Relaxed surfaces of CZr2Sb2 (P-3m1)

Miller indices refer to the conventional cell with roughly a = 3.4 Å, c = 9.5 Å. A slab's termination, or an adsorbate's site, needn't be the most stable one. Unless it was free, the lattice is the bulk crystal's, which may come from another functional.

A (0001) slab with F added as an adsorbate (C4FSb8Zr8), relaxed in r2SCAN with the first 12 atoms held:
21
Lattice="6.732 0 0 -3.366 5.8301 0 0 0 22.354" pbc="T T F"
Sb 0 1.943 6.244
Sb 3.366 1.943 6.244
Sb -1.683 4.858 6.244
Sb 1.683 4.858 6.244
Zr 1.683 0.972 8.671
Zr 5.049 0.972 8.671
Zr 0 3.887 8.671
Zr 3.366 3.887 8.671
C 0 0 9.927
C 3.366 0 9.927
C -1.683 2.915 9.927
C 1.683 2.915 9.927
Zr 0.027 1.959 11.214
Zr 3.339 1.959 11.214
Zr 1.683 4.827 11.211
Zr -1.683 4.859 11.189
Sb 5.049 0.97 13.355
Sb 1.683 0.941 13.629
Sb -0.029 3.906 13.628
Sb 3.395 3.906 13.628
F 5.049 0.966 15.275

A (0001) slab with F added as an adsorbate (C4FSb8Zr8), relaxed in r2SCAN with the first 12 atoms held:
21
Lattice="6.732 0 0 -3.366 5.8301 0 0 0 22.354" pbc="T T F"
Sb 0 1.943 6.244
Sb 3.366 1.943 6.244
Sb -1.683 4.858 6.244
Sb 1.683 4.858 6.244
Zr 1.683 0.972 8.671
Zr 5.049 0.972 8.671
Zr 0 3.887 8.671
Zr 3.366 3.887 8.671
C 0 0 9.927
C 3.366 0 9.927
C -1.683 2.915 9.927
C 1.683 2.915 9.927
Zr 3.366 1.943 11.115
Zr 0 1.94 11.218
Zr -1.686 4.86 11.218
Zr 1.686 4.86 11.218
Sb 1.768 1.021 13.661
Sb 4.964 1.021 13.661
Sb 3.366 3.789 13.661
Sb 0 3.887 13.683
F 0 0 14.957

A (0001) slab with F added as an adsorbate (C4FSb8Zr8), relaxed in r2SCAN with the first 12 atoms held:
21
Lattice="6.732 0 0 -3.366 5.8301 0 0 0 22.354" pbc="T T F"
Sb 0 1.943 6.244
Sb 3.366 1.943 6.244
Sb -1.683 4.858 6.244
Sb 1.683 4.858 6.244
Zr 1.683 0.972 8.671
Zr 5.049 0.972 8.671
Zr 0 3.887 8.671
Zr 3.366 3.887 8.671
C 0 0 9.927
C 3.366 0 9.927
C -1.683 2.915 9.927
C 1.683 2.915 9.927
Zr -0.004 1.941 11.114
Zr 3.356 1.941 11.218
Zr -1.676 4.862 11.216
Zr 1.677 4.851 11.218
Sb 5.192 1.054 13.579
Sb 1.636 1.02 13.7
Sb 0.019 3.822 13.7
Sb 3.424 3.92 13.678
F -0.25 5.686 14.996
